Relaxed structures from a DFT study of Cu on Mo's site in free-standing monolayer 2H-MoTe2

They can include metastable forms and reference structures, such as a clean host or a free molecule. Learned potentials proposed many of the starting structures, and made any amorphous part.

A slab (CuMo35Te72, charge -1), relaxed in HSE06:
108
Lattice="21.0747 0 0 -10.5374 18.2512 0 0 0 20" pbc="T T F"
Te 8.668 17.179 8.025
Te 14.031 2.024 8.234
Te 17.552 2.065 8.196
Te 12.288 5.072 8.243
Te -3.509 8.118 8.249
Te 10.537 8.106 8.242
Te 14.051 8.112 8.242
Te 5.257 11.144 8.225
Te 8.768 11.141 8.231
Te -5.26 11.152 8.249
Te -1.753 11.154 8.246
Te 1.751 11.151 8.241
Te -0.004 14.192 8.242
Te 3.511 14.195 8.226
Te 7.027 14.177 8.182
Te 10.567 14.173 8.195
Te 1.743 17.232 8.226
Te 5.253 17.25 8.184
Te 6.992 2.019 8.303
Te 10.521 2.027 8.253
Te 5.245 5.044 8.302
Te -1.738 5.09 8.259
Te 1.742 5.056 8.28
Te 8.763 5.059 8.269
Te 15.814 5.083 8.259
Te 0.001 8.104 8.282
Te 3.507 8.102 8.267
Te 7.016 8.097 8.251
Te 12.309 11.155 8.258
Te -6.993 14.2 8.257
Te -3.516 14.199 8.284
Te -5.281 17.23 8.281
Te -1.765 17.237 8.268
Te 3.461 1.997 8.421
Te -0.042 1.903 8.528
Te -8.895 17.261 8.533
Mo 17.533 0.051 9.941
Mo 8.81 15.167 9.936
Mo 12.284 3.045 10.027
Mo 15.797 3.027 10.014
Mo -3.492 6.105 10.044
Mo 10.535 6.083 10.035
Mo 14.043 6.09 10.031
Mo -5.269 9.124 10.035
Mo -1.766 9.14 10.043
Mo 1.762 9.143 10.046
Mo 5.27 9.135 10.034
Mo 8.779 9.118 10.025
Mo 12.295 9.118 10.03
Mo -6.994 12.174 10.043
Mo -3.504 12.15 10.043
Mo 0.003 12.168 10.033
Mo 3.513 12.165 10.017
Mo 7.002 12.16 10.008
Mo 10.519 12.17 10.011
Mo -1.737 15.205 10.047
Mo 1.755 15.211 10.018
Mo 5.291 15.223 9.976
Mo 0.009 18.247 10.036
Mo 3.493 18.236 10.01
Mo 5.271 3.044 10.12
Mo 8.778 3.031 10.057
Mo 19.183 3.117 10.074
Mo 0.013 6.08 10.082
Mo 3.489 6.097 10.076
Mo 7.014 6.087 10.056
Mo 12.298 15.053 10.075
Mo -5.264 15.221 10.084
Mo -3.51 18.224 10.077
Mo 1.747 3.181 10.187
Mo -6.902 18.172 10.187
Cu 0.667 0.38 10.413
Te 9.023 17.38 11.501
Te 10.551 2.022 11.827
Te 14.041 2.014 11.8
Te 17.515 1.988 11.821
Te 8.784 5.072 11.83
Te 12.293 5.068 11.817
Te 15.802 5.06 11.802
Te -3.52 8.124 11.829
Te -0.005 8.143 11.831
Te 3.521 8.148 11.836
Te 7.027 8.127 11.825
Te 10.535 8.114 11.816
Te 14.045 8.11 11.82
Te -5.261 11.14 11.829
Te -1.745 11.159 11.832
Te 1.767 11.175 11.822
Te 5.269 11.174 11.814
Te 8.765 11.154 11.798
Te 12.282 11.158 11.8
Te -3.486 14.174 11.832
Te 0.025 14.192 11.823
Te 3.544 14.213 11.781
Te 7.055 14.229 11.76
Te 10.479 14.179 11.817
Te -1.719 17.225 11.838
Te 1.774 17.226 11.816
Te 5.31 17.246 11.764
Te 3.52 2.031 11.915
Te 7.047 2.014 11.864
Te -1.773 5.108 11.882
Te 5.268 5.097 11.864
Te 1.764 5.184 11.944
Te -6.996 14.159 11.884
Te -5.163 17.186 11.946
Te -0.041 2.236 11.968
Te -8.612 17.094 11.975

A slab (CuMo35Te72, charge -1, net moment 2 μB), relaxed in HSE06:
108
Lattice="21.0747 0 0 -10.5374 18.2512 0 0 0 20" pbc="T T F"
Te 7.065 2.026 8.142
Te 3.566 2.056 8.101
Te 0.038 2.201 8.07
Te -1.753 5.135 8.093
Te 5.288 5.108 8.144
Te 1.781 5.186 8.063
Te 3.526 8.15 8.146
Te -6.944 14.15 8.055
Te -8.651 17.173 8.099
Te -5.172 17.198 8.07
Te -1.717 17.232 8.148
Te 10.567 2.029 8.164
Te 14.067 2.011 8.184
Te 17.576 1.962 8.205
Te 8.802 5.081 8.161
Te 12.312 5.071 8.174
Te 15.821 5.056 8.184
Te -3.514 8.12 8.163
Te 0.001 8.146 8.161
Te 7.04 8.134 8.161
Te 10.548 8.13 8.181
Te 14.053 8.112 8.163
Te -5.26 11.14 8.172
Te -1.749 11.155 8.151
Te 1.753 11.165 8.161
Te 5.254 11.155 8.176
Te 8.772 11.176 8.183
Te 12.292 11.176 8.178
Te -3.478 14.179 8.159
Te 0.012 14.186 8.163
Te 3.499 14.189 8.194
Te 6.954 14.166 8.156
Te 10.481 14.254 8.249
Te 1.761 17.225 8.17
Te 5.256 17.202 8.204
Te 8.817 17.227 8.408
Cu 0.537 0.331 9.688
Mo 8.806 3.044 9.938
Mo 5.306 3.064 9.901
Mo -1.781 3.167 9.901
Mo 1.837 3.222 9.857
Mo -3.478 6.092 9.947
Mo 0.008 6.092 9.917
Mo 3.506 6.127 9.924
Mo 7.041 6.105 9.939
Mo -1.763 9.144 9.947
Mo 1.769 9.143 9.944
Mo -7.002 12.2 9.947
Mo -3.492 12.153 9.946
Mo -8.599 15.099 9.904
Mo -5.259 15.198 9.917
Mo -1.734 15.212 9.943
Mo -6.852 18.232 9.858
Mo -3.486 18.226 9.922
Mo 10.548 -0.001 9.952
Mo 12.313 3.042 9.961
Mo 15.821 3.029 9.97
Mo 10.553 6.089 9.954
Mo 14.063 6.094 9.958
Mo 5.272 9.124 9.953
Mo 8.78 9.142 9.961
Mo 12.32 9.139 9.958
Mo 15.806 9.113 9.955
Mo -0.006 12.16 9.954
Mo 3.49 12.155 9.968
Mo 6.986 12.157 9.975
Mo 10.535 12.161 9.969
Mo 8.578 15.117 10.033
Mo 1.738 15.204 9.968
Mo 5.242 15.173 10.004
Mo 3.484 18.23 9.975
Mo 6.919 18.206 10.049
Te 0.032 1.989 11.518
Te -8.842 17.273 11.503
Te 3.527 2.033 11.638
Te 7.03 2.026 11.699
Te 10.545 2.032 11.737
Te 17.613 2.036 11.745
Te 1.767 5.111 11.738
Te 5.272 5.077 11.699
Te 8.787 5.072 11.727
Te 12.307 5.074 11.742
Te 15.829 5.073 11.734
Te -3.504 8.114 11.739
Te 0.005 8.116 11.712
Te 3.515 8.118 11.736
Te 7.032 8.114 11.741
Te 10.549 8.124 11.735
Te -5.26 11.152 11.729
Te -1.756 11.152 11.748
Te 12.31 11.177 11.739
Te -3.501 14.197 11.712
Te -0.012 14.185 11.747
Te 10.553 14.259 11.688
Te -5.24 17.222 11.727
Te -1.75 17.239 11.731
Te 14.06 2.022 11.754
Te -1.718 5.102 11.75
Te 14.057 8.114 11.753
Te 1.74 11.145 11.751
Te 5.243 11.13 11.756
Te 8.778 11.165 11.754
Te -6.955 14.196 11.789
Te 3.468 14.171 11.767
Te 1.733 17.229 11.761
Te 5.19 17.201 11.816
Te 6.927 14.116 11.853
Te 8.568 17.089 11.945

A slab (CuMo35Te72, charge -2, net moment 3 μB), relaxed in HSE06:
108
Lattice="21.0747 0 0 -10.5374 18.2512 0 0 0 20" pbc="T T F"
Te -1.735 5.147 8.144
Te -6.958 14.157 8.142
Te -5.188 17.197 8.134
Te 5.161 17.187 8.113
Te 7.022 2.015 8.221
Te 10.537 2.027 8.202
Te 14.057 2.017 8.21
Te 1.736 5.13 8.177
Te 5.245 5.073 8.228
Te 8.772 5.065 8.214
Te 12.302 5.064 8.217
Te 15.83 5.071 8.218
Te -3.509 8.124 8.212
Te 0.002 8.133 8.226
Te 3.508 8.123 8.206
Te 7.018 8.107 8.203
Te 10.536 8.11 8.204
Te 14.054 8.107 8.196
Te -5.249 11.139 8.19
Te 5.246 11.136 8.191
Te -1.747 11.153 8.193
Te 1.744 11.153 8.197
Te 8.767 11.152 8.195
Te 12.308 11.153 8.2
Te -3.486 14.178 8.209
Te -0.002 14.183 8.192
Te 3.478 14.171 8.201
Te 6.953 14.153 8.155
Te 10.535 14.2 8.194
Te -8.651 17.199 8.191
Te -1.737 17.227 8.199
Te 1.733 17.228 8.207
Te 8.623 17.189 8.17
Te 3.488 2.032 8.259
Te 17.618 2.019 8.287
Te -0.001 1.936 8.5
Mo 8.673 15.119 9.95
Cu 10.512 17.547 9.891
Mo 10.532 0.002 9.992
Mo 5.283 3.046 10.004
Mo 8.79 3.032 9.995
Mo 12.293 3.023 9.993
Mo 15.787 3.049 9.997
Mo 1.803 3.236 10.037
Mo -1.76 3.293 10.031
Mo -3.478 6.107 10.001
Mo -0.014 6.112 10.016
Mo 3.479 6.124 10.006
Mo 7.017 6.092 9.996
Mo 10.535 6.083 9.99
Mo 14.066 6.093 9.992
Mo 5.266 9.127 9.991
Mo 8.773 9.125 9.983
Mo 12.302 9.12 9.982
Mo 15.799 9.128 9.988
Mo -1.76 9.154 9.997
Mo 1.765 9.15 9.998
Mo -3.496 12.144 9.986
Mo 3.496 12.148 9.987
Mo -6.982 12.163 9.976
Mo -0.004 12.168 9.991
Mo 6.983 12.156 9.976
Mo 10.534 12.158 9.965
Mo -8.665 15.098 9.952
Mo -5.246 15.201 9.978
Mo -1.73 15.201 9.989
Mo 1.732 15.192 9.988
Mo 5.224 15.204 9.975
Mo 6.802 18.132 9.969
Mo -6.814 18.187 9.984
Mo -3.486 18.207 9.992
Mo 3.497 18.218 9.989
Te 17.597 1.989 11.71
Te -0.005 2.097 11.705
Te 12.299 11.166 11.75
Te 10.534 14.215 11.715
Te -8.717 17.23 11.685
Te 8.696 17.22 11.696
Te 3.512 2.005 11.758
Te 7.031 2.008 11.773
Te 10.539 2.025 11.785
Te 14.053 2.011 11.776
Te 5.254 5.076 11.776
Te 8.777 5.067 11.774
Te 12.301 5.066 11.766
Te 15.822 5.071 11.775
Te -3.519 8.135 11.778
Te 3.516 8.138 11.79
Te 7.026 8.117 11.778
Te 10.537 8.118 11.766
Te 14.048 8.115 11.779
Te 0.001 8.151 11.781
Te -5.259 11.149 11.777
Te 5.257 11.148 11.778
Te -1.752 11.163 11.789
Te 1.749 11.163 11.787
Te 8.776 11.165 11.754
Te -6.982 14.173 11.795
Te -3.496 14.18 11.76
Te -0.002 14.185 11.787
Te 3.49 14.176 11.766
Te 6.978 14.172 11.779
Te -5.196 17.187 11.834
Te -1.738 17.223 11.784
Te 1.738 17.225 11.773
Te 5.184 17.181 11.843
Te -1.755 5.177 11.887
Te 1.748 5.161 11.864

A slab (CuMo35Te72, charge -2, net moment 1 μB), relaxed in HSE06:
108
Lattice="21.0747 0 0 -10.5374 18.2512 0 0 0 20" pbc="T T F"
Te 0.008 2.228 8.039
Te 7.064 2.022 8.14
Te 3.553 2.056 8.091
Te 5.282 5.109 8.137
Te -1.756 5.158 8.068
Te 1.772 5.19 8.056
Te 3.522 8.154 8.145
Te -6.954 14.154 8.071
Te -8.627 17.153 8.06
Te -5.158 17.195 8.06
Te -1.716 17.228 8.148
Te 17.578 1.948 8.234
Te 10.566 2.026 8.165
Te 14.069 2.005 8.192
Te 8.801 5.079 8.161
Te 12.316 5.066 8.181
Te 15.828 5.055 8.184
Te -3.516 8.127 8.167
Te 7.036 8.135 8.163
Te 10.547 8.127 8.179
Te 14.055 8.111 8.166
Te 0 8.155 8.159
Te -5.258 11.142 8.166
Te -1.75 11.16 8.152
Te 1.75 11.17 8.163
Te 5.251 11.159 8.175
Te 8.768 11.174 8.189
Te 12.292 11.173 8.181
Te -3.48 14.179 8.161
Te 0.009 14.187 8.164
Te 3.495 14.187 8.198
Te 6.964 14.182 8.183
Te 10.473 14.233 8.23
Te 1.756 17.222 8.179
Te 5.236 17.191 8.189
Te 8.872 17.279 8.48
Cu 0.644 0.378 9.638
Mo 1.826 3.228 9.842
Mo -6.853 18.221 9.831
Mo 8.803 3.041 9.937
Mo 5.298 3.061 9.888
Mo -1.784 3.237 9.902
Mo -3.474 6.103 9.949
Mo 0.006 6.104 9.912
Mo 3.5 6.129 9.918
Mo 7.036 6.101 9.935
Mo 1.767 9.149 9.943
Mo -1.762 9.152 9.947
Mo -6.992 12.189 9.946
Mo -3.496 12.153 9.947
Mo -8.642 15.086 9.906
Mo -5.256 15.21 9.913
Mo -1.733 15.21 9.945
Mo -3.485 18.22 9.92
Mo 10.539 -0.001 9.956
Mo 12.307 3.034 9.963
Mo 15.809 3.039 9.973
Mo 10.551 6.089 9.954
Mo 14.071 6.095 9.96
Mo 5.267 9.129 9.952
Mo 8.781 9.136 9.961
Mo 12.315 9.132 9.958
Mo 15.804 9.125 9.956
Mo -0.011 12.165 9.956
Mo 3.487 12.154 9.971
Mo 6.978 12.152 9.977
Mo 10.535 12.161 9.971
Mo 8.625 15.12 10.046
Mo 1.731 15.196 9.972
Mo 5.223 15.181 10.012
Mo 6.894 18.15 10.045
Mo 3.484 18.218 9.98
Te 0.015 1.964 11.467
Te -8.851 17.276 11.485
Te 3.51 2.026 11.611
Te 7.02 2.025 11.691
Te 10.54 2.031 11.74
Te 17.62 2.022 11.715
Te 1.76 5.107 11.726
Te 5.262 5.07 11.69
Te 8.782 5.07 11.724
Te 12.31 5.072 11.738
Te 15.837 5.074 11.737
Te -3.506 8.122 11.736
Te 0.006 8.122 11.71
Te 3.512 8.117 11.731
Te 7.027 8.111 11.737
Te 10.547 8.121 11.737
Te -5.259 11.155 11.735
Te -1.758 11.155 11.75
Te 12.313 11.172 11.734
Te -3.507 14.2 11.709
Te 10.557 14.231 11.72
Te -5.254 17.229 11.719
Te -1.756 17.236 11.733
Te 14.061 2.017 11.754
Te -1.718 5.128 11.773
Te 14.058 8.115 11.751
Te 1.736 11.147 11.751
Te 5.241 11.131 11.76
Te 8.774 11.162 11.751
Te 6.936 14.127 11.842
Te -6.963 14.197 11.769
Te -0.018 14.184 11.753
Te 3.463 14.167 11.773
Te 1.727 17.225 11.761
Te 5.177 17.193 11.84
Te 8.576 17.104 11.961

A slab (CuMo35Te72, charge +2, net moment 3 μB), relaxed in rev-vdW-DF2:
108
Lattice="21.2289 0 0 -10.6145 18.3848 0 0 0 20" pbc="T T F"
Te -1.768 5.164 8.118
Te 1.768 5.164 8.118
Te -7.026 14.272 8.117
Te 7.027 14.272 8.118
Te -5.259 17.334 8.118
Te 5.258 17.334 8.118
Te 7.086 2.038 8.196
Te 10.615 2.049 8.173
Te 14.143 2.038 8.197
Te 3.561 2.056 8.171
Te 17.668 2.056 8.171
Te 5.308 5.118 8.197
Te 8.846 5.108 8.189
Te 12.383 5.108 8.189
Te 15.921 5.118 8.196
Te -3.546 8.178 8.189
Te 0 8.176 8.212
Te 3.546 8.178 8.189
Te 7.082 8.168 8.173
Te 10.614 8.17 8.189
Te 14.147 8.168 8.173
Te -5.306 11.225 8.189
Te -1.765 11.238 8.178
Te 1.765 11.238 8.178
Te 5.306 11.225 8.189
Te 8.837 11.23 8.197
Te 12.392 11.23 8.197
Te -3.535 14.298 8.213
Te 0 14.295 8.178
Te 3.534 14.297 8.213
Te 10.615 14.274 8.171
Te -1.76 17.368 8.189
Te 1.759 17.367 8.189
Te 0.001 2.093 8.38
Te -8.804 17.338 8.382
Te 8.802 17.339 8.381
Cu 0 0.003 10
Mo 3.752 0.03 10
Mo 10.614 0.021 10
Mo 17.474 0.03 10
Mo 5.311 3.066 10
Mo 8.857 3.058 10
Mo 12.372 3.058 10
Mo 15.918 3.067 10
Mo 1.903 3.236 10
Mo 19.328 3.235 10
Mo -3.504 6.128 10
Mo 0.001 6.08 10
Mo 3.504 6.128 10
Mo 7.077 6.142 10
Mo 10.615 6.129 10
Mo 14.152 6.141 10
Mo -1.786 9.207 10
Mo 1.786 9.207 10
Mo 5.326 9.182 10
Mo 8.834 9.186 10
Mo 12.395 9.186 10
Mo 15.904 9.182 10
Mo -3.534 12.236 10
Mo 3.534 12.235 10
Mo -7.059 12.288 10
Mo 0 12.257 10
Mo 7.059 12.287 10
Mo 10.614 12.253 10
Mo 8.763 15.121 10.001
Mo 12.466 15.119 10
Mo -5.35 15.345 10
Mo -1.749 15.329 10
Mo 1.748 15.328 10
Mo 5.349 15.346 10
Mo -3.556 18.355 10
Mo 3.556 18.355 10
Te 0.001 2.094 11.621
Te -8.804 17.338 11.619
Te 8.802 17.339 11.619
Te 7.086 2.038 11.803
Te 10.615 2.049 11.826
Te 14.143 2.038 11.803
Te 3.561 2.056 11.829
Te 17.668 2.056 11.829
Te 5.308 5.118 11.803
Te 8.846 5.108 11.811
Te 12.383 5.108 11.811
Te 15.921 5.118 11.803
Te -3.546 8.178 11.811
Te 0 8.176 11.787
Te 3.546 8.178 11.811
Te 7.082 8.168 11.826
Te 10.615 8.17 11.811
Te 14.147 8.168 11.826
Te -5.306 11.225 11.811
Te -1.765 11.238 11.821
Te 1.765 11.238 11.821
Te 5.306 11.225 11.811
Te 8.836 11.229 11.803
Te 12.393 11.23 11.803
Te -3.534 14.298 11.787
Te 0 14.295 11.821
Te 3.534 14.297 11.787
Te 10.615 14.273 11.829
Te -1.76 17.368 11.811
Te 1.759 17.367 11.811
Te -1.768 5.164 11.882
Te 1.768 5.164 11.882
Te -7.026 14.272 11.883
Te 7.026 14.272 11.882
Te -5.259 17.334 11.882
Te 5.258 17.334 11.883

A slab (CuMo35Te72, charge +1, net moment 4 μB), relaxed in r2SCAN+rVV10:
108
Lattice="21.2375 0 0 -10.6187 18.3922 0 0 0 20" pbc="T T F"
Te -1.773 5.168 8.125
Te 1.784 5.18 8.123
Te -7.029 14.272 8.125
Te -5.241 17.347 8.123
Te 7.104 2.046 8.181
Te 10.629 2.048 8.184
Te 14.155 2.031 8.21
Te 17.683 2.018 8.211
Te 3.574 2.064 8.16
Te 0.001 2.158 8.206
Te 5.324 5.129 8.181
Te 8.859 5.115 8.19
Te 12.394 5.108 8.196
Te 15.929 5.108 8.199
Te -3.547 8.182 8.19
Te 0.001 8.19 8.197
Te 3.551 8.191 8.187
Te 7.088 8.181 8.184
Te 10.621 8.179 8.196
Te 14.155 8.172 8.183
Te -5.307 11.229 8.19
Te -1.765 11.242 8.182
Te 1.768 11.246 8.187
Te 5.305 11.235 8.198
Te 8.837 11.243 8.21
Te 12.389 11.241 8.199
Te -3.526 14.298 8.197
Te 0.005 14.301 8.187
Te 3.538 14.304 8.228
Te 7.033 14.287 8.17
Te 10.589 14.305 8.211
Te -8.75 17.314 8.206
Te 5.27 17.34 8.17
Te -1.75 17.372 8.187
Te 1.764 17.369 8.198
Te 8.874 17.385 8.477
Cu 0.525 0.303 9.857
Mo 1.841 3.202 9.944
Mo -6.926 18.386 9.944
Mo 10.619 0.013 9.99
Mo 5.332 3.078 9.965
Mo 8.863 3.064 9.982
Mo 12.384 3.062 9.993
Mo 15.923 3.069 9.997
Mo -1.841 3.208 9.966
Mo -3.516 6.133 9.984
Mo 0.004 6.113 9.97
Mo 3.531 6.14 9.974
Mo 7.085 6.144 9.982
Mo 10.625 6.135 9.988
Mo 14.163 6.141 9.989
Mo -1.779 9.207 9.983
Mo 1.78 9.207 9.984
Mo 5.321 9.19 9.99
Mo 8.844 9.194 9.993
Mo 12.399 9.195 9.989
Mo 15.918 9.19 9.986
Mo -3.535 12.248 9.983
Mo 3.532 12.24 9.998
Mo -7.065 12.28 9.984
Mo -0.002 12.26 9.989
Mo 7.052 12.271 10.005
Mo 10.619 12.255 9.997
Mo -8.761 15.194 9.966
Mo 8.741 15.17 10.041
Mo -5.323 15.34 9.97
Mo -1.755 15.33 9.984
Mo 1.748 15.331 9.998
Mo 5.328 15.337 10.02
Mo -3.536 18.38 9.974
Mo 3.534 18.363 10.005
Mo 6.889 18.377 10.041
Te -0.003 2.053 11.621
Te -8.843 17.363 11.621
Te 3.555 2.053 11.74
Te 7.088 2.046 11.767
Te 14.151 2.041 11.787
Te 10.618 2.05 11.792
Te 17.698 2.059 11.79
Te 1.777 5.146 11.803
Te 5.315 5.115 11.767
Te 8.853 5.112 11.778
Te 12.393 5.112 11.784
Te 15.933 5.12 11.78
Te -1.758 5.156 11.82
Te -3.543 8.18 11.779
Te 0.002 8.176 11.761
Te 3.544 8.175 11.779
Te 7.085 8.17 11.793
Te 10.624 8.176 11.784
Te 14.158 8.174 11.793
Te -5.306 11.234 11.779
Te -1.77 11.239 11.787
Te 1.759 11.235 11.793
Te 5.296 11.219 11.797
Te 8.843 11.234 11.787
Te 12.401 11.238 11.78
Te -7.032 14.292 11.821
Te -3.537 14.305 11.761
Te -0.009 14.298 11.793
Te 3.519 14.293 11.782
Te 10.633 14.298 11.79
Te 8.718 17.295 11.751
Te -5.274 17.358 11.803
Te -1.767 17.374 11.779
Te 1.746 17.37 11.797
Te 7.012 14.252 11.877
Te 5.23 17.339 11.877

A slab (CuMo35Te72, charge +1, net moment 4 μB), relaxed in rev-vdW-DF2:
108
Lattice="21.2289 0 0 -10.6145 18.3848 0 0 0 20" pbc="T T F"
Te 3.565 2.058 8.14
Te -1.775 5.169 8.107
Te 1.78 5.173 8.11
Te -7.026 14.264 8.107
Te -5.244 17.34 8.11
Te 7.096 2.044 8.167
Te 10.622 2.046 8.168
Te 14.149 2.03 8.195
Te 17.673 2.022 8.191
Te -0.015 2.17 8.188
Te 5.318 5.123 8.167
Te 8.853 5.111 8.176
Te 12.387 5.105 8.181
Te 15.921 5.106 8.186
Te -3.547 8.179 8.176
Te 0.001 8.187 8.184
Te 3.549 8.185 8.172
Te 7.083 8.176 8.168
Te 10.615 8.175 8.181
Te 14.148 8.169 8.167
Te -5.305 11.225 8.176
Te -1.764 11.238 8.167
Te 1.769 11.242 8.171
Te 5.305 11.232 8.184
Te 8.833 11.239 8.195
Te 12.383 11.236 8.186
Te -3.524 14.292 8.183
Te 0.006 14.295 8.172
Te 3.54 14.3 8.215
Te 7.037 14.287 8.151
Te 10.588 14.295 8.19
Te -8.743 17.289 8.188
Te 5.276 17.335 8.151
Te -1.751 17.365 8.172
Te 1.765 17.363 8.184
Te 8.877 17.383 8.453
Cu 0.537 0.311 9.853
Mo 1.837 3.189 9.944
Mo -6.934 18.381 9.944
Mo 10.615 0.014 9.99
Mo 5.32 3.071 9.965
Mo 8.857 3.061 9.983
Mo 12.377 3.059 9.993
Mo 15.917 3.066 9.998
Mo 19.37 3.212 9.968
Mo -3.513 6.13 9.985
Mo -0.001 6.108 9.971
Mo 3.527 6.134 9.975
Mo 7.079 6.14 9.983
Mo 10.618 6.131 9.989
Mo 14.155 6.139 9.989
Mo -1.779 9.205 9.984
Mo 1.781 9.204 9.984
Mo 5.32 9.186 9.99
Mo 8.838 9.19 9.993
Mo 12.394 9.19 9.989
Mo 15.908 9.185 9.987
Mo -3.532 12.242 9.984
Mo 3.533 12.235 9.998
Mo -7.063 12.278 9.985
Mo -0.001 12.256 9.989
Mo 7.051 12.273 10.005
Mo 10.614 12.253 9.998
Mo 8.75 15.16 10.038
Mo 12.466 15.171 9.968
Mo -5.324 15.33 9.971
Mo -1.753 15.324 9.984
Mo 1.748 15.326 9.998
Mo 5.335 15.337 10.019
Mo -3.538 18.371 9.975
Mo 3.54 18.355 10.005
Mo 6.888 18.382 10.038
Te -0.019 2.058 11.635
Te -8.842 17.341 11.635
Te 3.545 2.046 11.759
Te 7.079 2.043 11.782
Te 10.611 2.048 11.809
Te 14.145 2.039 11.802
Te 17.688 2.06 11.812
Te 1.772 5.138 11.816
Te 5.309 5.108 11.782
Te 8.847 5.108 11.793
Te 12.386 5.109 11.8
Te 15.925 5.118 11.795
Te -1.76 5.158 11.84
Te -3.543 8.177 11.795
Te 0.002 8.174 11.775
Te 3.542 8.17 11.794
Te 7.08 8.165 11.809
Te 10.617 8.172 11.8
Te 14.151 8.17 11.81
Te -5.304 11.229 11.795
Te -1.768 11.236 11.804
Te 1.76 11.231 11.809
Te 5.297 11.217 11.811
Te 8.838 11.231 11.802
Te 12.395 11.233 11.795
Te -7.028 14.283 11.84
Te -3.535 14.299 11.776
Te -0.008 14.293 11.809
Te 3.523 14.29 11.795
Te 10.629 14.289 11.812
Te 8.729 17.298 11.754
Te -5.279 17.351 11.816
Te -1.768 17.367 11.794
Te 1.748 17.363 11.811
Te 7.017 14.254 11.893
Te 5.238 17.335 11.893

A slab (CuMo35Te72, net moment 1 μB), relaxed in r2SCAN+rVV10:
108
Lattice="21.2375 0 0 -10.6187 18.3922 0 0 0 20" pbc="T T F"
Te 6.986 14.239 8.107
Te 5.205 17.322 8.107
Te 7.094 2.046 8.243
Te 10.622 2.048 8.214
Te 14.159 2.035 8.212
Te 17.726 2.045 8.24
Te 3.578 2.065 8.246
Te 1.782 5.131 8.226
Te 5.319 5.12 8.244
Te 8.859 5.115 8.222
Te 12.399 5.111 8.224
Te 15.941 5.112 8.225
Te -1.749 5.161 8.17
Te -3.541 8.175 8.23
Te 0.004 8.175 8.243
Te 3.541 8.177 8.215
Te 7.085 8.174 8.215
Te 10.626 8.182 8.224
Te 14.161 8.175 8.21
Te -5.308 11.238 8.23
Te -1.775 11.236 8.212
Te 1.751 11.23 8.208
Te 5.288 11.214 8.205
Te 8.842 11.245 8.212
Te 12.398 11.249 8.225
Te -7.023 14.296 8.17
Te -3.536 14.308 8.243
Te -0.017 14.293 8.208
Te 3.501 14.282 8.209
Te 10.634 14.329 8.24
Te 8.678 17.272 8.216
Te -5.283 17.369 8.225
Te -1.766 17.369 8.215
Te 1.737 17.365 8.205
Te 0.003 2.048 8.373
Te -8.843 17.37 8.374
Mo 10.613 0.004 10.012
Mo 5.333 3.079 10.04
Mo 8.872 3.074 10.021
Mo 12.395 3.055 10.009
Mo 15.922 3.063 10.005
Mo -1.798 3.237 10.039
Mo -3.506 6.123 10.02
Mo -0.008 6.119 10.034
Mo 7.099 6.146 10.021
Mo 10.628 6.136 10.015
Mo 14.172 6.143 10.014
Mo 3.538 6.164 10.029
Mo -1.774 9.21 10.02
Mo 1.784 9.206 10.018
Mo 5.31 9.188 10.012
Mo 8.844 9.207 10.009
Mo 12.406 9.201 10.014
Mo 15.916 9.189 10.017
Mo -3.529 12.25 10.02
Mo 3.522 12.239 10.001
Mo -7.068 12.294 10.02
Mo -0.01 12.255 10.012
Mo 7.042 12.268 9.994
Mo 10.613 12.257 10.005
Mo -8.714 15.216 10.039
Mo 8.678 15.167 9.952
Mo -5.322 15.325 10.034
Mo -1.754 15.333 10.018
Mo 1.742 15.322 10.001
Mo 5.301 15.322 9.973
Mo 6.855 18.324 9.952
Mo -3.511 18.373 10.029
Mo 3.527 18.357 9.995
Mo 3.679 0.046 10.064
Cu 0.707 0.408 10.146
Mo 1.879 3.161 10.064
Te 8.896 17.397 11.443
Te 7.113 2.046 11.816
Te 10.634 2.045 11.813
Te 14.163 2.022 11.793
Te 17.71 1.996 11.758
Te 0.011 2.156 11.812
Te 5.329 5.136 11.816
Te 8.865 5.118 11.815
Te 12.401 5.106 11.801
Te 15.937 5.099 11.802
Te -3.545 8.178 11.807
Te 0.005 8.19 11.806
Te 3.548 8.195 11.824
Te 7.088 8.187 11.813
Te 10.622 8.186 11.801
Te 14.157 8.173 11.82
Te -5.308 11.233 11.807
Te -1.768 11.24 11.822
Te 1.762 11.244 11.812
Te 5.296 11.232 11.799
Te 8.833 11.255 11.793
Te 12.385 11.252 11.802
Te -3.523 14.3 11.806
Te 0 14.296 11.812
Te 3.524 14.295 11.773
Te 7.005 14.279 11.835
Te 10.584 14.339 11.758
Te -8.746 17.323 11.811
Te 5.25 17.318 11.835
Te -1.747 17.367 11.824
Te 1.757 17.362 11.799
Te 3.6 2.078 11.868
Te -1.765 5.173 11.893
Te 1.792 5.168 11.859
Te -7.02 14.276 11.893
Te -5.246 17.359 11.859
